Relaxed structures: Pnma Co2Si(101) on Cmcm ScSi(010)

3 cells of Co2Si(101) on 6 of ScSi(010), with [1-1-1] along [201]; the film is strained by −0.9% and −4.9% in the plane and +2.7% along its normal. The learned potential PET-MAD placed the film on the substrate, for up to three pairs of terminations. DFT then relaxed up to 6 Å on each side of the interface, with the rest of the substrate held and the rest of the film rigid, and the same atoms of each slab alone.

The interface (72 Co, 36 Sc and 72 Si atoms), relaxed in r2SCAN+rVV10:
180
Lattice="3.6629 7.972 0 -7.3257 7.972 0 0 0 38.4" pbc="T T F"
Sc -2.754 3.99 6.69
Sc 0.909 3.99 6.69
Sc -6.417 7.976 6.69
Sc -2.754 7.976 6.69
Sc 0.909 7.976 6.69
Sc -2.754 11.962 6.69
Si -0.921 1.996 7.142
Si -4.584 5.982 7.142
Si -0.921 5.982 7.142
Si 2.741 5.982 7.142
Si -4.584 9.968 7.142
Si -0.921 9.968 7.142
Si 0.91 1.994 8.732
Si -2.753 5.98 8.732
Si 0.91 5.98 8.732
Si -2.753 9.966 8.732
Si 0.91 9.966 8.732
Si -2.753 13.952 8.732
Sc -0.921 3.986 9.329
Sc -4.584 7.972 9.329
Sc -0.921 7.972 9.329
Sc 2.742 7.972 9.329
Sc -4.584 11.958 9.329
Sc -0.921 11.958 9.329
Sc 0.916 1.993 11.485
Sc -2.747 5.979 11.485
Sc 0.916 5.979 11.485
Sc -2.747 9.965 11.485
Sc 0.916 9.965 11.485
Sc -2.747 13.951 11.485
Si -0.916 3.986 12.064
Si -4.579 7.972 12.064
Si -0.916 7.972 12.064
Si 2.747 7.972 12.064
Si -4.579 11.958 12.064
Si -0.916 11.958 12.064
Si -2.747 3.986 13.659
Si 0.916 3.986 13.659
Si -6.41 7.972 13.659
Si -2.747 7.972 13.659
Si 0.916 7.972 13.659
Si -2.747 11.958 13.659
Sc -0.916 1.993 14.238
Sc -4.579 5.979 14.238
Sc -0.916 5.979 14.238
Sc 2.747 5.979 14.238
Sc -4.579 9.965 14.238
Sc -0.916 9.965 14.238
Sc -2.767 4.024 16.377
Sc 0.963 4.008 16.385
Sc -6.421 7.97 16.395
Sc -2.701 7.962 16.433
Sc 0.908 7.953 16.435
Sc -2.742 11.986 16.426
Si -1.007 2.013 16.97
Si -4.613 6.015 16.959
Si -0.873 5.966 17.013
Si 2.746 5.982 16.994
Si -4.471 9.974 16.961
Si -0.893 9.973 17.066
Si -6.382 9.992 18.262
Si -2.764 5.973 18.461
Si -2.691 9.972 18.718
Si -2.85 13.95 18.734
Si 1.077 5.944 18.756
Si 0.855 10 18.778
Sc -0.879 3.973 19.022
Sc -4.647 7.974 19.082
Sc 2.814 8.105 19.11
Sc -0.874 12.111 19.057
Sc -4.581 11.83 19.227
Sc -0.978 7.842 19.276
Co -4.452 13.958 20.628
Co -3.029 5.77 20.714
Si -6.281 10.016 20.652
Co 0.755 8.902 20.817
Co -2.163 11.03 20.752
Co 0.425 11.168 20.991
Co -1.997 13.667 20.951
Co -0.881 2.817 21.308
Si -0.993 5.104 21.373
Si -3.306 7.866 21.394
Co -5.63 8.034 21.395
Co -4.135 9.967 21.397
Co 1.163 4.297 21.458
Co 2.915 8.322 21.511
Si 1.123 6.826 21.734
Co -1.145 7.303 21.695
Si -3.696 12.239 21.886
Si -1.087 9.589 21.98
Si -0.825 12.335 22.436
Si -3.258 14.844 22.717
Si 1.617 9.714 22.826
Co -2.111 4.123 23.047
Co -4.406 6.646 22.989
Co 0.48 1.465 23.085
Co 2.365 5.552 23.29
Co -2.498 10.857 23.285
Co -0.088 5.773 23.394
Co 0.047 8.225 23.441
Co -2.514 8.456 23.444
Co -4.996 11.102 23.428
Si 0.122 3.598 23.479
Si -4.692 8.89 23.469
Si -2.263 6.277 23.591
Co -0.111 10.629 23.943
Co -2.475 13.187 23.913
Co 2.44 7.944 23.989
Co -3.765 4.971 24.704
Co -6.139 7.656 24.74
Co -1.255 2.382 24.827
Si 0.982 6.697 25.173
Si -1.467 9.363 25.222
Si -3.941 12 25.173
Co 1.209 4.517 25.298
Co -1.316 4.744 25.308
Co -1.183 7.192 25.346
Co -3.728 7.367 25.301
Co -3.661 9.823 25.298
Co -6.162 10.041 25.324
Co -4.2 14.152 25.637
Co 0.697 8.86 25.673
Co -1.788 11.507 25.651
Si -0.488 0.624 26.007
Si -2.969 3.298 26
Si -5.399 5.932 25.979
Si -0.089 3.383 26.771
Si -2.531 6.041 26.771
Si -4.973 8.698 26.771
Co -0.053 5.786 27.103
Co -2.495 8.443 27.103
Co -4.937 11.1 27.103
Co -1.76 1.93 27.419
Co -4.202 4.587 27.419
Co -6.644 7.244 27.419
Co 1.832 7.458 27.474
Co -0.61 10.115 27.474
Co -3.052 12.773 27.474
Si 2.109 5.287 27.585
Si -0.333 7.944 27.585
Si -2.775 10.602 27.585
Co 0.655 1.644 27.937
Co -1.787 4.302 27.937
Co -4.229 6.959 27.937
Co 0.687 4.059 28.805
Co -1.755 6.716 28.805
Co -4.197 9.373 28.805
Si 2.908 8.393 29.25
Si 0.466 11.05 29.25
Si -1.976 13.708 29.25
Co 0.655 6.42 29.414
Co 0.735 8.877 29.358
Co -1.787 9.078 29.414
Co -1.707 11.534 29.358
Co -4.229 11.735 29.414
Co -4.149 14.192 29.358
Co -1.036 2.583 29.66
Co -3.478 5.24 29.66
Co -5.92 7.897 29.66
Si -1.038 4.948 29.956
Si -3.48 7.606 29.956
Si -5.921 10.263 29.956
Si 1.986 5.191 30.979
Si -0.455 7.849 30.979
Si -2.897 10.506 30.979
Co 1.888 7.491 31.175
Co -0.554 10.149 31.175
Co -2.996 12.806 31.175
Co 0.123 1.202 31.443
Co 0.209 3.636 31.371
Co -2.319 3.86 31.443
Co -2.233 6.293 31.371
Co -4.761 6.517 31.443
Co -4.675 8.95 31.371
Si 1.621 9.664 31.621
Si -0.821 12.321 31.621
Si -3.263 14.978 31.621
Co -0.015 5.842 31.786
Co -2.457 8.499 31.786
Co -4.899 11.156 31.786

The strained slab of Pnma Co2Si(101) alone (72 Co and 36 Si atoms), relaxed in r2SCAN+rVV10:
108
Lattice="3.6629 7.972 0 -7.3257 7.972 0 0 0 24" pbc="T T F"
Si -0.995 4.976 6.63
Si -3.437 7.634 6.63
Co 0.665 8.823 6.564
Si -5.879 10.291 6.63
Co -1.777 11.48 6.564
Co -4.219 14.137 6.564
Co -0.732 2.8 6.93
Co -3.174 5.458 6.93
Co -5.615 8.115 6.93
Co 2.829 8.325 7.02
Co 0.387 10.982 7.02
Co -2.055 13.639 7.02
Co 1.15 4.46 7.189
Si 1.012 6.733 7.231
Co -1.292 7.117 7.189
Si -1.43 9.39 7.231
Co -3.734 9.775 7.189
Si -3.872 12.048 7.231
Si 1.663 9.697 8.422
Si -0.779 12.355 8.422
Si -3.221 15.012 8.422
Co 0.449 1.445 8.677
Co -1.993 4.102 8.677
Co -4.435 6.759 8.677
Co 2.41 5.57 8.928
Co -0.032 8.227 8.928
Co -2.474 10.884 8.928
Co -0.089 5.786 8.998
Co -2.531 8.443 8.998
Co -4.973 11.101 8.998
Si 0.171 3.607 9.131
Si -2.271 6.264 9.131
Si -4.713 8.922 9.131
Co 2.404 7.95 9.584
Co -0.038 10.608 9.584
Co -2.48 13.265 9.584
Co -1.248 2.381 10.431
Co -3.69 5.038 10.431
Co -6.132 7.696 10.431
Si 0.963 6.705 10.755
Si -1.479 9.363 10.755
Si -3.921 12.02 10.755
Co 1.242 4.539 10.916
Co -1.274 4.752 10.934
Co -1.2 7.197 10.916
Co -3.716 7.41 10.934
Co -3.642 9.854 10.916
Co -6.158 10.067 10.934
Co 0.68 8.86 11.274
Co -1.762 11.517 11.274
Co -4.204 14.174 11.274
Si -0.503 0.64 11.62
Si -2.945 3.297 11.62
Si -5.387 5.955 11.62
Si -0.073 3.407 12.387
Si -2.515 6.064 12.387
Si -4.956 8.722 12.387
Co -0.037 5.809 12.719
Co -2.479 8.467 12.719
Co -4.92 11.124 12.719
Co -1.744 1.953 13.035
Co -4.186 4.611 13.035
Co -6.628 7.268 13.035
Co 1.848 7.482 13.091
Co -0.594 10.139 13.091
Co -3.035 12.796 13.091
Si 2.125 5.311 13.201
Si -0.317 7.968 13.201
Si -2.759 10.625 13.201
Co 0.671 1.668 13.553
Co -1.771 4.325 13.553
Co -4.213 6.983 13.553
Co 0.703 4.082 14.422
Co -1.739 6.74 14.422
Co -4.181 9.397 14.422
Si 2.924 8.416 14.866
Si 0.482 11.074 14.866
Si -1.96 13.731 14.866
Co 0.671 6.444 15.03
Co 0.751 8.9 14.974
Co -1.771 9.101 15.03
Co -1.691 11.558 14.974
Co -4.213 11.759 15.03
Co -4.133 14.215 14.974
Co -1.02 2.606 15.276
Co -3.462 5.264 15.276
Co -5.904 7.921 15.276
Si -1.022 4.972 15.572
Si -3.463 7.629 15.572
Si -5.905 10.287 15.572
Si 2.003 5.215 16.596
Si -0.439 7.872 16.596
Si -2.881 10.53 16.596
Co 1.904 7.515 16.792
Co -0.538 10.172 16.792
Co -2.98 12.83 16.792
Co 0.225 3.659 16.987
Co -2.217 6.316 16.987
Co -4.659 8.974 16.987
Co 0.139 1.226 17.06
Co -2.303 3.883 17.06
Co -4.745 6.541 17.06
Si 1.637 9.687 17.238
Si -0.805 12.344 17.238
Si -3.247 15.002 17.238
Co 0.001 5.865 17.402
Co -2.441 8.523 17.402
Co -4.883 11.18 17.402

The interface (72 Co, 36 Sc and 72 Si atoms), relaxed in r2SCAN+rVV10:
180
Lattice="3.6629 7.972 0 -7.3257 7.972 0 0 0 38.4" pbc="T T F"
Sc -2.754 3.99 6.534
Sc 0.909 3.99 6.534
Sc -6.417 7.976 6.534
Sc -2.754 7.976 6.534
Sc 0.909 7.976 6.534
Sc -2.754 11.962 6.534
Si -0.921 1.996 6.986
Si -4.584 5.982 6.986
Si -0.921 5.982 6.986
Si 2.741 5.982 6.986
Si -4.584 9.968 6.986
Si -0.921 9.968 6.986
Si 0.91 1.994 8.577
Si -2.753 5.98 8.577
Si 0.91 5.98 8.577
Si -2.753 9.966 8.577
Si 0.91 9.966 8.577
Si -2.753 13.952 8.577
Sc -0.921 3.986 9.173
Sc -4.584 7.972 9.173
Sc -0.921 7.972 9.173
Sc 2.742 7.972 9.173
Sc -4.584 11.958 9.173
Sc -0.921 11.958 9.173
Sc 0.916 1.993 11.329
Sc -2.747 5.979 11.329
Sc 0.916 5.979 11.329
Sc -2.747 9.965 11.329
Sc 0.916 9.965 11.329
Sc -2.747 13.951 11.329
Si -0.916 3.986 11.908
Si -4.579 7.972 11.908
Si -0.916 7.972 11.908
Si 2.747 7.972 11.908
Si -4.579 11.958 11.908
Si -0.916 11.958 11.908
Si -2.747 3.986 13.503
Si 0.916 3.986 13.503
Si -6.41 7.972 13.503
Si -2.747 7.972 13.503
Si 0.916 7.972 13.503
Si -2.747 11.958 13.503
Sc -0.916 1.993 14.082
Sc -4.579 5.979 14.082
Sc -0.916 5.979 14.082
Sc 2.747 5.979 14.082
Sc -4.579 9.965 14.082
Sc -0.916 9.965 14.082
Sc -2.707 3.976 16.237
Sc -2.788 8.001 16.246
Sc 0.969 8.045 16.247
Sc 0.911 3.967 16.289
Sc -6.431 7.975 16.275
Sc -2.806 11.899 16.259
Si -4.612 5.957 16.78
Si -0.891 6.009 16.812
Si 2.716 5.986 16.849
Si -0.919 9.988 16.76
Si -4.649 9.898 16.944
Si -0.835 2.027 16.988
Si -2.757 6.01 18.349
Si 0.89 5.961 18.426
Si -2.736 9.879 18.419
Si 0.895 10.068 18.359
Si -2.76 13.976 18.358
Sc -0.779 8.068 18.814
Sc -4.504 11.963 18.916
Sc -0.974 11.99 18.899
Sc -4.57 7.776 19.101
Sc 2.676 7.931 19.063
Sc -1.136 4.11 19.153
Si 0.783 1.951 19.753
Co 0.332 10.601 20.567
Co -2.506 13.586 20.587
Co 0.598 6.492 20.688
Si -1.966 6.719 20.712
Co -1.987 9.319 20.652
Si -4.257 9.676 20.816
Si 0.817 4.188 20.883
Co -3.605 5.247 21.068
Co -6.018 8.207 21.221
Co -4.262 11.863 21.249
Co -0.825 2.64 21.268
Si 2.796 6.12 21.369
Si -1.853 11.531 21.437
Co 2.494 8.276 21.459
Si 0.305 8.639 21.459
Co -1.018 5.088 21.892
Co -3.511 7.815 21.875
Co -5.86 10.461 22.182
Si -2.629 3.736 22.546
Si -5.064 6.409 22.551
Co -1.098 7.474 22.673
Co -3.392 10.193 22.806
Co 1.45 4.907 22.865
Co -0.948 9.962 22.954
Co -3.312 12.645 23.142
Si -0.028 1.227 23.177
Co 1.339 7.244 23.237
Co -3.444 15.008 23.224
Co 1.476 9.691 23.266
Co -0.927 12.382 23.352
Co -2.793 5.972 23.54
Co -0.391 3.426 23.591
Co -5.145 8.579 23.577
Si -0.34 5.789 23.949
Si -2.675 8.426 23.93
Si -4.995 11.2 24.067
Si 0.094 8.556 24.647
Si 2.622 5.885 24.698
Si -2.271 11.179 24.667
Co 2.607 8.273 25.039
Co 0.168 10.907 24.981
Co -2.263 13.635 25.016
Co 0.855 1.992 25.334
Co 0.931 4.448 25.381
Co -1.599 4.65 25.418
Co -1.534 7.104 25.367
Co -4.012 7.291 25.402
Co -3.919 9.729 25.378
Si -1.337 2.47 25.507
Si -3.768 5.113 25.512
Si -6.203 7.791 25.516
Co 0.891 6.821 25.896
Co -3.938 12.135 25.946
Co -1.516 9.48 25.953
Co 0.896 9.197 26.773
Co -1.546 11.855 26.773
Co -3.988 14.512 26.773
Si -0.533 5.57 27.167
Si -2.975 8.227 27.167
Si -5.417 10.885 27.167
Co -0.342 0.95 27.311
Co -0.259 3.401 27.302
Co -2.784 3.607 27.311
Co -2.701 6.058 27.302
Co -5.226 6.264 27.311
Co -5.143 8.715 27.302
Co 1.63 5.071 27.638
Co -0.812 7.729 27.638
Co -3.254 10.386 27.638
Si 1.664 7.474 27.974
Si -0.778 10.132 27.974
Si -3.22 12.789 27.974
Si -1.6 2.25 28.72
Si -4.042 4.908 28.72
Si -6.484 7.565 28.72
Co 0.887 1.998 29.099
Co -1.555 4.655 29.099
Co -3.997 7.312 29.099
Co 0.356 6.343 29.426
Co 0.391 8.762 29.437
Co -2.086 9.001 29.426
Co -2.051 11.42 29.437
Co -4.528 11.658 29.426
Co -4.493 14.077 29.437
Si 0.602 4.154 29.529
Si -1.839 6.811 29.529
Si -4.281 9.468 29.529
Co 2.781 8.462 29.905
Co 0.339 11.119 29.905
Co -2.103 13.777 29.905
Co -0.835 2.916 30.771
Co -3.277 5.574 30.771
Co -5.718 8.231 30.771
Co 1.651 5.051 31.269
Co -0.824 5.316 31.268
Si 1.373 7.223 31.35
Co -0.791 7.709 31.269
Co -3.266 7.973 31.268
Si -1.069 9.881 31.35
Co -3.233 10.366 31.269
Co -5.708 10.63 31.268
Si -3.511 12.538 31.35
Co 1.157 9.446 31.614
Co -1.284 12.104 31.614
Co -3.726 14.761 31.614
Si -0.08 1.179 31.921
Si -2.522 3.837 31.921
Si -4.964 6.494 31.921

The strained slab of Pnma Co2Si(101) alone (72 Co and 36 Si atoms), relaxed in r2SCAN+rVV10:
108
Lattice="3.6629 7.972 0 -7.3257 7.972 0 0 0 25.6" pbc="T T F"
Si 0.697 4.214 7.197
Si -1.756 6.868 7.199
Si -4.194 9.527 7.196
Co 0.691 6.594 7.516
Co -1.748 9.25 7.515
Co -4.188 11.908 7.513
Si 0.487 8.822 7.701
Si -1.952 11.479 7.694
Si -4.398 14.137 7.687
Co -1.024 2.729 7.834
Co -3.463 5.378 7.833
Co -5.901 8.036 7.833
Co 2.66 8.343 7.83
Co 0.22 11.001 7.836
Co -2.226 13.657 7.832
Co -0.974 5.149 8.352
Co -3.418 7.809 8.356
Co -5.857 10.466 8.357
Co 1.493 4.909 9.222
Co -0.953 7.566 9.222
Co -3.393 10.222 9.221
Si 0.019 1.242 9.572
Si -2.421 3.901 9.581
Si -4.868 6.557 9.575
Co 1.444 7.263 9.681
Co 1.492 9.688 9.72
Co -0.997 9.919 9.681
Co -0.951 12.344 9.718
Co -3.436 12.576 9.68
Co -3.396 15.001 9.717
Co -0.255 3.405 10.029
Co -2.7 6.062 10.027
Co -5.141 8.72 10.03
Si -0.228 5.806 10.4
Si -2.67 8.464 10.403
Si -5.11 11.122 10.404
Si 2.616 5.888 11.141
Si 0.173 8.545 11.142
Si -2.268 11.203 11.141
Co 2.644 8.289 11.488
Co 0.201 10.947 11.489
Co -2.24 13.604 11.487
Co 0.877 1.996 11.831
Co 0.962 4.448 11.835
Co -1.565 4.653 11.83
Co -1.48 7.105 11.834
Co -4.008 7.31 11.83
Co -3.922 9.763 11.835
Si -1.298 2.478 11.972
Si -3.74 5.136 11.972
Si -6.182 7.793 11.972
Co 0.94 6.824 12.376
Co -1.502 9.481 12.377
Co -3.943 12.139 12.377
Co 0.927 9.209 13.228
Co -1.515 11.866 13.228
Co -3.957 14.524 13.228
Si -0.503 5.581 13.621
Si -2.944 8.239 13.621
Si -5.386 10.896 13.621
Co -0.311 0.961 13.765
Co -0.229 3.412 13.756
Co -2.753 3.618 13.765
Co -2.671 6.069 13.756
Co -5.195 6.276 13.765
Co -5.112 8.727 13.756
Co 1.661 5.083 14.093
Co -0.781 7.74 14.093
Co -3.223 10.397 14.093
Si 1.694 7.486 14.428
Si -0.748 10.143 14.428
Si -3.189 12.8 14.428
Si -1.569 2.262 15.174
Si -4.011 4.919 15.174
Si -6.453 7.576 15.174
Co 0.917 2.009 15.553
Co -1.525 4.666 15.553
Co -3.967 7.324 15.553
Co 0.387 6.355 15.881
Co 0.422 8.774 15.892
Co -2.055 9.012 15.881
Co -2.02 11.431 15.892
Co -4.497 11.669 15.881
Co -4.462 14.088 15.892
Si 0.633 4.165 15.983
Si -1.809 6.822 15.983
Si -4.251 9.48 15.983
Co 2.811 8.473 16.359
Co 0.37 11.131 16.359
Co -2.072 13.788 16.359
Co -0.804 2.928 17.225
Co -3.246 5.585 17.225
Co -5.688 8.242 17.225
Co 1.681 5.063 17.724
Co -0.793 5.327 17.723
Co -0.761 7.72 17.724
Co -3.235 7.984 17.723
Co -3.203 10.377 17.724
Co -5.677 10.642 17.723
Si 1.404 7.235 17.804
Si -1.038 9.892 17.804
Si -3.48 12.549 17.804
Co 1.188 9.457 18.069
Co -1.254 12.115 18.069
Co -3.696 14.772 18.069
Si -0.05 1.191 18.376
Si -2.492 3.848 18.376
Si -4.934 6.505 18.376

The interface (72 Co, 36 Sc and 72 Si atoms), relaxed in r2SCAN+rVV10:
180
Lattice="3.6629 7.972 0 -7.3257 7.972 0 0 0 40.32" pbc="T T F"
Sc -2.754 3.99 7.361
Sc 0.909 3.99 7.361
Sc -6.417 7.976 7.361
Sc -2.754 7.976 7.361
Sc 0.909 7.976 7.361
Sc -2.754 11.962 7.361
Si -0.921 1.996 7.813
Si -4.584 5.982 7.813
Si -0.921 5.982 7.813
Si 2.741 5.982 7.813
Si -4.584 9.968 7.813
Si -0.921 9.968 7.813
Si 0.91 1.994 9.404
Si -2.753 5.98 9.404
Si 0.91 5.98 9.404
Si -2.753 9.966 9.404
Si 0.91 9.966 9.404
Si -2.753 13.952 9.404
Sc -0.921 3.986 10
Sc -4.584 7.972 10
Sc -0.921 7.972 10
Sc 2.742 7.972 10
Sc -4.584 11.958 10
Sc -0.921 11.958 10
Sc 0.916 1.993 12.156
Sc -2.747 5.979 12.156
Sc 0.916 5.979 12.156
Sc -2.747 9.965 12.156
Sc 0.916 9.965 12.156
Sc -2.747 13.951 12.156
Si -0.916 3.986 12.735
Si -4.579 7.972 12.735
Si -0.916 7.972 12.735
Si 2.747 7.972 12.735
Si -4.579 11.958 12.735
Si -0.916 11.958 12.735
Si -2.747 3.986 14.33
Si 0.916 3.986 14.33
Si -6.41 7.972 14.33
Si -2.747 7.972 14.33
Si 0.916 7.972 14.33
Si -2.747 11.958 14.33
Sc -0.916 1.993 14.909
Sc -4.579 5.979 14.909
Sc -0.916 5.979 14.909
Sc 2.747 5.979 14.909
Sc -4.579 9.965 14.909
Sc -0.916 9.965 14.909
Sc -6.446 7.991 17.035
Sc -2.737 3.945 17.096
Sc 0.895 3.95 17.088
Sc -2.708 8.021 17.067
Sc 0.893 8.016 17.147
Sc -2.744 11.949 17.055
Si -4.557 5.956 17.531
Si -0.912 5.983 17.644
Si 2.715 6.004 17.627
Si -4.589 9.983 17.667
Si -0.956 1.952 17.752
Si -0.893 10.027 17.831
Si -2.78 5.945 19.134
Si -2.702 13.964 19.086
Si 0.902 5.994 19.249
Si -6.423 9.877 19.327
Si -2.823 10.028 19.355
Sc -4.606 7.881 19.518
Si 1 9.971 19.603
Sc -0.855 4.012 19.704
Sc -4.551 12.077 19.672
Sc -0.993 7.966 19.792
Sc -1.067 12.092 19.927
Sc 2.836 7.725 19.979
Co -3.224 6.291 21.346
Co -2.226 14.356 21.362
Co -1.117 1.559 21.529
Co -3.049 3.507 21.534
Co -5.737 8.991 21.455
Co 1.196 5.532 21.573
Si 1.296 3.173 21.664
Si -1.075 5.91 21.667
Si -3.416 8.525 21.715
Co -3.709 10.738 21.725
Co -0.722 3.839 22.09
Co -1.315 8.007 22.166
Si -1.266 10.352 22.241
Si -3.835 13.116 22.218
Si 1.106 7.84 22.277
Si -4.554 5.125 22.83
Si -7.072 7.836 22.868
Si -2.175 2.492 23.267
Co -4.611 7.514 23.303
Co 0.324 2.206 23.483
Co -2.243 4.963 23.456
Co 2.275 6.401 23.71
Co -2.591 11.715 23.658
Co -5.138 11.918 23.669
Co -0.198 6.541 23.751
Co -0.148 9.018 23.849
Co -2.689 9.282 23.759
Si -4.846 9.72 23.806
Si -2.435 7.088 24.002
Si 0.022 4.397 24.097
Co -2.636 14.064 24.19
Co 2.305 8.717 24.307
Co -0.245 11.43 24.292
Co -3.93 5.809 25.069
Co -6.29 8.457 25.069
Co -1.435 3.166 25.236
Si 0.83 7.516 25.539
Si -4.059 12.828 25.471
Co -3.89 8.19 25.649
Si -1.638 10.182 25.553
Co -3.822 10.649 25.65
Co 1.01 2.879 25.684
Co 1.121 5.355 25.729
Co -1.461 5.557 25.686
Co -1.348 8.006 25.727
Co 2.996 7.007 26.007
Co -1.935 12.332 26.008
Co 0.53 9.675 26.051
Si -5.56 6.751 26.337
Si -0.624 1.426 26.375
Si -3.131 4.128 26.367
Si -0.243 4.198 27.136
Si -2.685 6.855 27.136
Si -5.127 9.513 27.136
Co -0.209 6.595 27.462
Co -2.651 9.252 27.462
Co -5.093 11.91 27.462
Co -1.909 2.75 27.802
Co -4.351 5.408 27.802
Co -6.793 8.065 27.802
Co 1.682 8.277 27.821
Co -0.76 10.934 27.821
Co -3.202 13.592 27.821
Si 1.951 6.099 27.951
Si -0.491 8.757 27.951
Si -2.933 11.414 27.951
Co 0.513 2.468 28.344
Co -1.929 5.125 28.344
Co -4.371 7.782 28.344
Co 0.505 4.853 29.172
Co -1.937 7.51 29.172
Co -4.379 10.167 29.172
Si -0.911 1.236 29.62
Si -3.353 3.893 29.62
Si -5.794 6.551 29.62
Co 3.032 7.042 29.737
Co 0.509 7.248 29.698
Co 0.59 9.699 29.737
Co -1.933 9.905 29.698
Co -1.852 12.357 29.737
Co -4.375 12.562 29.698
Co -1.198 3.393 30.084
Co -3.64 6.05 30.084
Co -6.082 8.707 30.084
Si 1.271 3.128 30.407
Si -1.171 5.785 30.407
Si -3.613 8.443 30.407
Si 1.638 5.841 31.053
Si -0.804 8.498 31.053
Si -3.246 11.156 31.053
Co 1.695 8.264 31.557
Co -0.747 10.921 31.557
Co -3.189 13.578 31.557
Co -0.058 1.987 31.815
Co 0.018 4.425 31.849
Co -2.499 4.644 31.815
Co -2.424 7.082 31.849
Co -4.941 7.302 31.815
Co -4.866 9.74 31.849
Si -2.226 2.47 32.077
Si -4.668 5.127 32.077
Si -7.11 7.784 32.077
Co -0.052 6.759 32.243
Co -2.494 9.416 32.243
Co -4.936 12.074 32.243
Co 2.329 6.427 33.029
Co -0.113 9.084 33.029
Co -2.555 11.741 33.029

The strained slab of Pnma Co2Si(101) alone (72 Co and 36 Si atoms), relaxed in r2SCAN+rVV10:
108
Lattice="3.6629 7.972 0 -7.3257 7.972 0 0 0 25.6" pbc="T T F"
Si 1.369 3.206 7.004
Si -1.073 5.863 7.004
Si -3.515 8.52 7.004
Co -0.889 1.221 7.182
Co -0.791 3.687 7.202
Co -3.33 3.878 7.182
Co -3.233 6.345 7.202
Co -5.773 6.535 7.182
Co -5.675 9.002 7.202
Co 1.117 5.404 7.464
Co -1.325 8.061 7.464
Co -3.767 10.718 7.464
Si 1.106 7.794 7.778
Si -1.336 10.451 7.778
Si -3.778 13.108 7.778
Si -2.175 2.502 8.544
Si -4.618 5.16 8.544
Si -7.059 7.817 8.544
Co 0.31 2.263 8.929
Co -2.131 4.921 8.929
Co -4.573 7.578 8.929
Co -0.229 6.616 9.243
Co -2.671 9.273 9.243
Co -5.113 11.93 9.243
Co 2.276 6.398 9.285
Co -0.166 9.056 9.284
Co -2.608 11.713 9.285
Si 0.036 4.434 9.357
Si -2.406 7.092 9.357
Si -4.848 9.749 9.357
Co 2.255 8.766 9.794
Co -0.187 11.423 9.794
Co -2.629 14.08 9.794
Co -1.413 3.186 10.624
Co -3.855 5.843 10.624
Co -6.297 8.5 10.624
Si 0.821 7.53 11.028
Si -1.621 10.187 11.028
Si -4.063 12.844 11.028
Co 1.012 2.905 11.168
Co 1.083 5.348 11.18
Co -1.43 5.562 11.168
Co -1.359 8.006 11.18
Co -3.872 8.22 11.168
Co -3.801 10.663 11.18
Co 2.982 7.031 11.531
Co 0.54 9.688 11.531
Co -1.902 12.346 11.531
Si -0.646 1.466 11.861
Si -3.087 4.123 11.861
Si -5.529 6.781 11.86
Si -0.233 4.216 12.631
Si -2.674 6.873 12.631
Si -5.116 9.53 12.631
Co -0.199 6.613 12.957
Co -2.641 9.27 12.957
Co -5.083 11.927 12.957
Co -1.898 2.768 13.297
Co -4.34 5.425 13.297
Co -6.782 8.083 13.297
Co 1.692 8.295 13.316
Co -0.75 10.952 13.316
Co -3.192 13.61 13.316
Si 1.961 6.117 13.446
Si -0.481 8.774 13.446
Si -2.923 11.432 13.446
Co 0.523 2.485 13.839
Co -1.919 5.143 13.839
Co -4.361 7.8 13.839
Co 0.516 4.87 14.667
Co -1.926 7.527 14.667
Co -4.368 10.185 14.667
Si -0.9 1.254 15.115
Si -3.342 3.911 15.115
Si -5.784 6.569 15.115
Co 3.043 7.06 15.232
Co 0.519 7.266 15.194
Co 0.601 9.717 15.232
Co -1.923 9.923 15.194
Co -1.841 12.374 15.232
Co -4.365 12.58 15.194
Co -1.187 3.41 15.579
Co -3.629 6.068 15.579
Co -6.071 8.725 15.579
Si 1.282 3.146 15.902
Si -1.16 5.803 15.902
Si -3.602 8.46 15.902
Si 1.648 5.859 16.548
Si -0.794 8.516 16.548
Si -3.236 11.173 16.548
Co 1.706 8.281 17.052
Co -0.736 10.939 17.052
Co -3.178 13.596 17.052
Co -0.047 2.005 17.31
Co 0.029 4.443 17.344
Co -2.489 4.662 17.31
Co -2.413 7.1 17.344
Co -4.931 7.319 17.31
Co -4.855 9.758 17.344
Si -2.216 2.487 17.572
Si -4.658 5.144 17.572
Si -7.1 7.802 17.572
Co -0.042 6.777 17.738
Co -2.483 9.434 17.738
Co -4.925 12.091 17.738
Co 2.34 6.444 18.524
Co -0.102 9.101 18.524
Co -2.544 11.759 18.524
